Relaxed structures: P-6m2 NbN(10-12) on P4/mcc NbTe4(100)

5 cells of NbN(10-12) on 2 of NbTe4(100), with [4-2-2-3] along [010]; the film is strained by +4.7% and −0.1% in the plane and −0.9% along its normal. The learned potential PET-MAD placed the film on the substrate, for up to three pairs of terminations. DFT then relaxed up to 6 Å on each side of the interface, with the rest of the substrate held and the rest of the film rigid, and the same atoms of each slab alone.

The interface (50 N, 58 Nb and 32 Te atoms), relaxed in r2SCAN+rVV10:
140
Lattice="6.5496 0 0 0 13.789 0 0 0 38.4" pbc="T T F"
Te 0.634 3.455 7.115
Te 5.909 6.892 7.115
Te 0.634 10.349 7.115
Te 5.909 13.787 7.115
Te 2.062 -0.001 8.198
Te 4.484 3.453 8.196
Te 2.062 6.894 8.198
Te 4.484 10.348 8.196
Nb 6.549 1.731 9.325
Nb 6.548 5.178 9.328
Nb 6.549 8.625 9.325
Nb 6.548 12.073 9.328
Te 4.402 0.003 10.194
Te 2.148 3.452 10.19
Te 4.402 6.898 10.194
Te 2.148 10.346 10.19
Te 1.03 0.003 11.434
Te 5.516 3.447 11.434
Te 1.03 6.897 11.434
Te 5.516 10.341 11.434
Te 0.948 3.6 13.484
Te 5.574 6.958 13.524
Te 1.064 10.192 13.481
Te 5.75 13.782 13.744
Te 4.319 3.571 14.649
Te 2.055 6.861 14.785
Te 4.46 10.355 14.827
Te 1.98 0.094 14.969
Nb 0.212 11.626 15.637
Nb 6.45 2.21 15.662
Nb 6.407 5.254 15.683
Nb 6.543 8.578 15.702
Te 4.176 6.944 16.741
Te 1.98 3.622 16.824
Te 2.363 10.194 16.865
Te 6.005 0.036 17.203
Te 5.249 3.64 17.977
Te 0.465 6.923 18.009
Te 6.013 10.215 18.007
Te 2.864 0.001 18.392
Nb 1.071 4.503 19.507
Nb 6.464 1.719 19.593
Nb 2.621 7.13 19.588
Nb 3.651 10.041 19.578
Nb 5.12 12.687 19.582
N 1.682 2.505 20.46
N 3.019 5.235 20.451
N 4.34 8.024 20.464
N 0.363 13.505 20.524
N 5.555 10.796 20.599
Nb 3.632 1.482 20.685
Nb 4.963 4.233 20.738
Nb 6.269 6.977 20.712
Nb 0.986 9.782 20.692
Nb 2.278 12.458 20.742
N 5.623 2.134 21.546
N 1.696 7.643 21.531
N 4.265 13.189 21.54
N 0.37 4.898 21.563
N 2.95 10.397 21.577
Nb 1.012 1.111 22.025
Nb 2.325 3.876 21.983
Nb 3.65 6.633 22.031
Nb 4.932 9.387 22.017
Nb 6.233 12.158 22.055
N 2.977 1.804 22.819
N 4.287 4.564 22.833
N 5.599 7.317 22.836
N 0.354 10.066 22.837
N 1.664 12.836 22.854
Nb 4.901 0.793 23.217
Nb 6.222 3.543 23.223
Nb 0.982 6.294 23.217
Nb 2.279 9.045 23.22
Nb 3.585 11.812 23.232
N 0.305 1.484 24.065
N 1.623 4.238 24.052
N 2.925 6.999 24.065
N 4.232 9.748 24.065
N 5.537 12.518 24.078
Nb 2.278 0.444 24.48
Nb 3.588 3.202 24.474
Nb 4.901 5.957 24.484
Nb 6.206 8.71 24.481
Nb 0.968 11.466 24.488
N 4.224 1.142 25.303
N 5.534 3.9 25.303
N 0.295 6.658 25.303
N 1.605 9.416 25.303
N 2.915 12.174 25.303
Nb 6.181 0.108 25.712
Nb 0.942 2.866 25.712
Nb 2.252 5.624 25.712
Nb 3.562 8.382 25.712
Nb 4.872 11.14 25.712
N 1.573 0.818 26.518
N 2.883 3.576 26.518
N 4.193 6.334 26.518
N 5.503 9.092 26.518
N 0.263 11.85 26.518
Nb 4.863 2.528 26.965
Nb 6.173 5.286 26.965
Nb 0.933 8.043 26.965
Nb 2.243 10.801 26.965
Nb 3.553 13.559 26.965
N 5.488 0.477 27.814
N 0.249 3.235 27.814
N 1.558 5.993 27.814
N 2.868 8.751 27.814
N 4.178 11.509 27.814
Nb 2.196 2.211 28.171
Nb 3.505 4.969 28.171
Nb 4.815 7.727 28.171
Nb 6.125 10.484 28.171
Nb 0.886 13.242 28.171
N 2.835 0.149 28.921
N 4.145 2.907 28.921
N 5.455 5.665 28.921
N 0.215 8.423 28.921
N 1.525 11.181 28.921
Nb 6.156 1.839 29.559
Nb 0.916 4.597 29.559
Nb 2.226 7.355 29.559
Nb 3.536 10.113 29.559
Nb 4.846 12.87 29.559
N 1.536 2.566 30.16
N 2.845 5.323 30.16
N 4.155 8.081 30.16
N 5.465 10.839 30.16
N 0.226 13.597 30.16
Nb 3.383 1.523 30.645
Nb 4.693 4.281 30.645
Nb 6.003 7.038 30.645
Nb 0.763 9.796 30.645
Nb 2.074 12.554 30.645
N 4.916 2.47 31.36
N 6.226 5.227 31.36
N 0.986 7.985 31.36
N 2.296 10.743 31.36
N 3.606 13.501 31.36

The strained slab of P-6m2 NbN(10-12) alone (50 N and 50 Nb atoms), relaxed in r2SCAN+rVV10:
100
Lattice="6.5496 0 0 0 13.789 0 0 0 25.6" pbc="T T F"
Nb 6.303 1.866 6.947
Nb 1.063 4.623 6.947
Nb 2.373 7.382 6.947
Nb 3.683 10.139 6.947
Nb 4.993 12.897 6.947
N 1.692 2.491 7.742
N 3.002 5.249 7.742
N 4.312 8.007 7.742
N 5.622 10.764 7.742
N 0.382 13.522 7.742
Nb 3.653 1.472 8.019
Nb 4.963 4.23 8.019
Nb 6.273 6.988 8.018
Nb 1.033 9.745 8.019
Nb 2.343 12.504 8.019
N 5.628 2.16 8.89
N 0.388 4.918 8.89
N 1.698 7.676 8.89
N 3.008 10.434 8.89
N 4.318 13.192 8.89
Nb 1.031 1.125 9.304
Nb 2.341 3.883 9.304
Nb 3.651 6.641 9.304
Nb 4.961 9.398 9.304
Nb 6.271 12.156 9.304
N 2.992 1.815 10.131
N 4.302 4.572 10.131
N 5.612 7.33 10.131
N 0.372 10.088 10.131
N 1.682 12.846 10.131
Nb 4.922 0.801 10.535
Nb 6.231 3.559 10.535
Nb 0.992 6.317 10.535
Nb 2.302 9.075 10.535
Nb 3.612 11.832 10.535
N 0.326 1.494 11.369
N 1.635 4.252 11.369
N 2.945 7.009 11.369
N 4.255 9.767 11.369
N 5.565 12.525 11.369
Nb 2.293 0.458 11.782
Nb 3.603 3.215 11.782
Nb 4.913 5.973 11.782
Nb 6.223 8.731 11.782
Nb 0.983 11.489 11.782
N 4.242 1.156 12.608
N 5.552 3.914 12.608
N 0.312 6.671 12.608
N 1.622 9.429 12.608
N 2.932 12.187 12.608
Nb 6.199 0.122 13.017
Nb 0.96 2.88 13.017
Nb 2.269 5.638 13.017
Nb 3.579 8.395 13.017
Nb 4.889 11.153 13.017
N 1.591 0.832 13.822
N 2.901 3.59 13.822
N 4.211 6.347 13.822
N 5.521 9.105 13.822
N 0.281 11.863 13.822
Nb 4.881 2.541 14.269
Nb 6.191 5.299 14.269
Nb 0.951 8.057 14.269
Nb 2.261 10.815 14.269
Nb 3.571 13.572 14.269
N 5.506 0.491 15.119
N 0.266 3.249 15.119
N 1.576 6.006 15.119
N 2.886 8.764 15.119
N 4.196 11.522 15.119
Nb 2.213 2.224 15.476
Nb 3.523 4.982 15.476
Nb 4.833 7.74 15.476
Nb 6.143 10.498 15.476
Nb 0.903 13.256 15.476
N 2.853 0.163 16.225
N 4.163 2.92 16.225
N 5.473 5.678 16.225
N 0.233 8.436 16.225
N 1.543 11.194 16.225
Nb 6.174 1.853 16.863
Nb 0.934 4.61 16.863
Nb 2.244 7.368 16.863
Nb 3.554 10.126 16.863
Nb 4.864 12.884 16.863
N 1.553 2.579 17.465
N 2.863 5.337 17.465
N 4.173 8.095 17.465
N 5.483 10.852 17.465
N 0.243 13.61 17.465
Nb 3.401 1.536 17.949
Nb 4.711 4.294 17.949
Nb 6.021 7.052 17.949
Nb 0.781 9.81 17.949
Nb 2.091 12.567 17.949
N 4.933 2.483 18.664
N 6.243 5.241 18.664
N 1.004 7.999 18.664
N 2.313 10.756 18.664
N 3.623 13.514 18.664

The interface (50 N, 58 Nb and 32 Te atoms), relaxed in r2SCAN+rVV10:
140
Lattice="6.5496 0 0 0 13.789 0 0 0 38.4" pbc="T T F"
Te 0.634 3.455 7.177
Te 5.909 6.892 7.177
Te 0.634 10.349 7.177
Te 5.909 13.787 7.177
Te 2.062 -0.001 8.26
Te 4.484 3.453 8.259
Te 2.062 6.894 8.26
Te 4.484 10.348 8.259
Nb 6.549 1.731 9.388
Nb 6.548 5.178 9.39
Nb 6.549 8.625 9.388
Nb 6.548 12.073 9.39
Te 4.402 0.003 10.256
Te 2.148 3.452 10.252
Te 4.402 6.898 10.256
Te 2.148 10.346 10.252
Te 1.03 0.003 11.496
Te 5.516 3.447 11.496
Te 1.03 6.897 11.496
Te 5.516 10.341 11.496
Te 5.621 0.08 13.609
Te 0.933 10.265 13.635
Te 5.587 6.766 13.706
Te 0.85 3.464 13.791
Te 2.237 0.099 14.718
Te 4.463 10.281 14.776
Te 2.037 6.749 15.001
Te 4.391 3.43 15.178
Nb 0.119 12.193 15.642
Nb 6.476 8.454 15.801
Nb 0.023 1.682 15.878
Nb 6.44 5.128 16.005
Te 2.139 10.254 16.641
Te 4.468 13.702 16.629
Te 4.279 6.862 16.961
Te 2.022 3.475 17.136
Te 5.779 10.555 17.786
Te 1.183 13.681 17.877
Te 5.511 3.048 18.198
Te 0.406 6.955 18.184
N 6.472 2.216 19.899
N 1.334 4.862 19.974
N 2.658 7.596 19.968
N 5.161 13.171 19.98
Nb 3.048 3.959 20.147
N 3.842 10.402 20.062
Nb 1.761 1.261 20.22
Nb 4.413 6.738 20.167
Nb 0.384 12.224 20.206
Nb 5.67 9.443 20.283
N 3.621 1.937 21.101
N 4.962 4.684 21.109
N 0.992 10.194 21.132
N 2.28 12.972 21.113
N 6.273 7.428 21.193
Nb 5.619 0.875 21.3
Nb 3.012 9.083 21.294
Nb 4.308 11.914 21.288
Nb 0.412 3.659 21.362
Nb 1.733 6.339 21.361
N 1.024 1.556 22.232
N 2.376 4.297 22.271
N 3.691 7.023 22.278
N 5.014 9.769 22.297
N 6.293 12.555 22.262
Nb 2.97 0.542 22.637
Nb 4.299 3.292 22.638
Nb 1.658 11.566 22.643
Nb 5.611 6.035 22.655
Nb 0.374 8.794 22.678
N 4.94 1.214 23.466
N 6.258 3.976 23.488
N 1.03 6.717 23.496
N 2.328 9.485 23.477
N 3.626 12.246 23.468
Nb 0.322 0.197 23.868
Nb 1.644 2.952 23.88
Nb 2.96 5.702 23.888
Nb 4.262 8.455 23.885
Nb 5.566 11.222 23.877
N 2.283 0.885 24.712
N 3.603 3.639 24.716
N 4.911 6.396 24.725
N 6.216 9.155 24.73
N 0.974 11.918 24.713
Nb 5.558 2.607 25.119
Nb 0.318 5.364 25.119
Nb 1.628 8.122 25.119
Nb 2.938 10.88 25.119
Nb 4.248 13.638 25.119
N 6.195 0.551 25.951
N 0.956 3.309 25.951
N 2.266 6.066 25.951
N 3.575 8.824 25.951
N 4.885 11.582 25.951
Nb 2.91 2.279 26.357
Nb 4.22 5.037 26.357
Nb 5.529 7.794 26.357
Nb 0.29 10.552 26.357
Nb 1.6 13.31 26.357
N 3.549 0.22 27.173
N 4.859 2.978 27.173
N 6.169 5.736 27.173
N 0.929 8.493 27.173
N 2.239 11.251 27.173
Nb 0.285 1.933 27.621
Nb 1.595 4.691 27.621
Nb 2.905 7.449 27.621
Nb 4.215 10.207 27.621
Nb 5.525 12.965 27.621
N 2.214 2.652 28.441
N 3.524 5.41 28.441
N 4.834 8.167 28.441
N 6.144 10.925 28.441
N 0.904 13.683 28.441
Nb 4.182 1.605 28.83
Nb 5.492 4.363 28.83
Nb 0.253 7.121 28.83
Nb 1.562 9.879 28.83
Nb 2.872 12.636 28.83
N 6.137 2.299 29.651
N 0.897 5.057 29.651
N 2.207 7.815 29.651
N 3.517 10.572 29.651
N 4.827 13.33 29.651
Nb 1.568 1.245 30.166
Nb 2.878 4.003 30.166
Nb 4.188 6.761 30.166
Nb 5.498 9.519 30.166
Nb 0.259 12.277 30.166
N 3.477 2.003 30.812
N 4.787 4.761 30.812
N 6.097 7.519 30.812
N 0.858 10.277 30.812
N 2.167 13.034 30.812
Nb 5.227 1.062 31.265
Nb 6.537 3.82 31.265
Nb 1.298 6.578 31.265
Nb 2.607 9.336 31.265
Nb 3.917 12.093 31.265

The strained slab of P-6m2 NbN(10-12) alone (50 N and 50 Nb atoms), relaxed in r2SCAN+rVV10:
100
Lattice="6.5496 0 0 0 13.789 0 0 0 25.6" pbc="T T F"
N 0.041 2.043 7.119
N 1.351 4.801 7.119
N 2.661 7.559 7.119
N 3.971 10.317 7.119
N 5.281 13.074 7.119
Nb 1.687 1.186 7.456
Nb 2.997 3.944 7.456
Nb 4.306 6.702 7.456
Nb 5.617 9.46 7.456
Nb 0.377 12.217 7.456
N 3.604 1.878 8.339
N 4.914 4.636 8.339
N 6.224 7.394 8.339
N 0.984 10.151 8.339
N 2.294 12.909 8.339
Nb 5.579 0.83 8.535
Nb 0.339 3.588 8.535
Nb 1.649 6.346 8.535
Nb 2.959 9.104 8.535
Nb 4.269 11.861 8.535
N 1.01 1.492 9.475
N 2.319 4.249 9.475
N 3.629 7.007 9.475
N 4.939 9.765 9.475
N 6.249 12.523 9.475
Nb 2.963 0.482 9.869
Nb 4.273 3.24 9.869
Nb 5.583 5.997 9.869
Nb 0.343 8.755 9.869
Nb 1.653 11.513 9.869
N 4.923 1.168 10.688
N 6.233 3.926 10.688
N 0.993 6.684 10.688
N 2.303 9.441 10.688
N 3.613 12.199 10.688
Nb 0.302 0.145 11.084
Nb 1.612 2.903 11.084
Nb 2.922 5.661 11.084
Nb 4.232 8.418 11.084
Nb 5.542 11.176 11.084
N 2.258 0.839 11.934
N 3.568 3.597 11.934
N 4.878 6.355 11.934
N 6.188 9.112 11.934
N 0.949 11.87 11.934
Nb 5.532 2.561 12.328
Nb 0.292 5.319 12.328
Nb 1.602 8.077 12.328
Nb 2.912 10.834 12.328
Nb 4.222 13.592 12.328
N 6.17 0.505 13.16
N 0.93 3.263 13.16
N 2.24 6.021 13.16
N 3.55 8.779 13.16
N 4.86 11.537 13.16
Nb 2.884 2.233 13.566
Nb 4.194 4.991 13.566
Nb 5.504 7.749 13.566
Nb 0.265 10.507 13.566
Nb 1.574 13.264 13.566
N 3.524 0.174 14.382
N 4.834 2.932 14.382
N 6.144 5.69 14.382
N 0.904 8.448 14.382
N 2.214 11.206 14.382
Nb 0.26 1.888 14.83
Nb 1.57 4.646 14.83
Nb 2.88 7.404 14.83
Nb 4.19 10.161 14.83
Nb 5.5 12.919 14.83
N 2.189 2.606 15.65
N 3.498 5.364 15.65
N 4.809 8.122 15.65
N 6.118 10.88 15.65
N 0.879 13.637 15.65
Nb 4.157 1.56 16.039
Nb 5.467 4.318 16.039
Nb 0.227 7.075 16.039
Nb 1.537 9.833 16.039
Nb 2.847 12.591 16.039
N 6.111 2.254 16.86
N 0.872 5.011 16.86
N 2.182 7.769 16.86
N 3.491 10.527 16.86
N 4.801 13.285 16.86
Nb 1.543 1.2 17.376
Nb 2.853 3.958 17.376
Nb 4.163 6.716 17.376
Nb 5.473 9.473 17.376
Nb 0.233 12.231 17.376
N 3.452 1.958 18.021
N 4.762 4.715 18.021
N 6.072 7.473 18.021
N 0.832 10.231 18.021
N 2.142 12.989 18.021
Nb 5.202 1.017 18.474
Nb 6.512 3.774 18.474
Nb 1.272 6.532 18.474
Nb 2.582 9.29 18.474
Nb 3.892 12.048 18.474
